Relaxed structures from a DFT study of a free-standing (101) film of 8 cation layers cut from polar orthorhombic (Pca21) HfO2; polar axis c, at -3% biaxial strain, bare, faces named by its polarization as cut

They can include metastable forms, forms that only their symmetry keeps from distorting, and reference structures, such as a clean host or a free molecule. Many lattices were held, and may come from another functional. Learned potentials proposed many of the starting structures, and made any amorphous part.

A bulk crystal (HfO2), relaxed in r2SCAN+rVV10 with the lattice of the film's plane held:
{"group": "Pc", "cell": {"a": 5.029, "b": 4.864, "c": 5.225, "beta": 93.3}, "sites": [["Hf", "2a", 0.2583, 0.2722, 0.4648], ["Hf", "2a", 0.7565, 0.2682, 0.0349], ["O", "2a", 0.0086, 0.4499, 0.7368], ["O", "2a", 0.3837, 0.0806, 0.1289], ["O", "2a", 0.509, 0.4556, 0.7596], ["O", "2a", 0.8859, 0.0773, 0.3751]]}

A film (16 Hf and 32 O atoms), relaxed in r2SCAN+rVV10:
48
Lattice="4.8643 0 0 0 7.0404 0 0 0 29.7" pbc="T T F"
O 1.847 5.877 7.014
O 2.291 1.946 7.916
O 4.797 2.544 7.93
Hf 1.275 4.089 7.857
Hf 1.128 0.312 8.165
O 4.836 5.491 8.51
O 2.509 4.184 9.333
Hf 3.521 2.243 9.505
O 2.33 7.014 9.768
O 4.775 0.613 9.94
Hf 3.795 5.581 10.21
O 4.683 3.678 10.528
O 2.252 2.245 11.174
Hf 1.363 0.4 11.647
O 2.426 5.262 11.871
O 0.011 5.873 11.958
Hf 1.082 3.669 12.097
O 0.177 1.787 12.548
O 2.597 0.423 13.233
Hf 3.505 5.545 13.646
O 2.441 3.392 13.83
O 0.012 3.996 13.903
Hf 3.799 1.847 14.134
O 4.685 6.975 14.551
O 2.289 5.574 15.243
Hf 1.369 3.682 15.627
O 2.424 1.56 15.834
O 4.836 2.191 15.915
Hf 1.1 7.028 16.091
O 0.197 5.116 16.568
O 2.556 3.662 17.268
Hf 3.52 1.826 17.679
O 0.117 0.41 17.849
O 2.524 6.762 17.772
Hf 3.748 5.088 18.099
O 4.693 3.28 18.634
O 2.508 1.707 19.488
Hf 1.339 6.914 19.528
O 2.239 4.894 19.7
O 4.544 5.771 19.879
Hf 1.164 3.229 20.258
O 0.204 1.377 20.514
O 2.188 6.857 21.321
Hf 3.528 5.152 21.601
Hf 3.503 1.261 21.668
O 2.654 3.114 21.815
O 0.221 3.976 21.779
O 4.183 6.713 22.686

A film (16 Hf and 32 O atoms), relaxed in r2SCAN+rVV10:
48
Lattice="4.8643 0 0 0 7.0404 0 0 0 29.7" pbc="T T F"
O 1.884 5.886 6.982
Hf 1.32 4.098 7.826
O 2.349 1.944 7.882
O 4.855 2.537 7.907
Hf 1.169 0.325 8.135
O 0.018 5.494 8.486
O 2.558 4.189 9.296
Hf 3.565 2.247 9.477
O 2.371 7.017 9.738
O 4.816 0.615 9.914
Hf 3.839 5.586 10.183
O 4.723 3.681 10.503
O 2.286 2.253 11.136
Hf 1.407 0.403 11.615
O 2.47 5.262 11.841
O 0.057 5.873 11.934
Hf 1.121 3.673 12.07
O 0.225 1.788 12.525
O 2.657 0.437 13.183
Hf 3.543 5.55 13.618
O 2.48 3.39 13.803
O 0.043 3.987 13.879
Hf 3.846 1.848 14.108
O 4.716 6.976 14.529
O 2.283 5.608 15.172
Hf 1.413 3.696 15.592
O 2.475 1.554 15.82
O 0.047 2.155 15.899
Hf 1.111 7.034 16.084
O 0.223 5.107 16.516
O 2.656 3.755 17.174
Hf 3.552 1.871 17.631
O 2.487 6.711 17.769
O 0.035 0.28 17.858
Hf 3.837 5.14 18.085
O 4.716 3.291 18.565
O 2.288 1.863 19.198
Hf 1.404 6.999 19.517
O 2.383 4.925 19.787
O 4.801 5.568 19.963
Hf 1.13 3.296 20.225
O 0.123 1.354 20.404
O 2.45 0.05 21.212
Hf 3.6 5.225 21.566
O 2.41 3 21.8
O 4.768 3.595 21.815
Hf 3.748 1.45 21.874
O 4.316 6.702 22.718
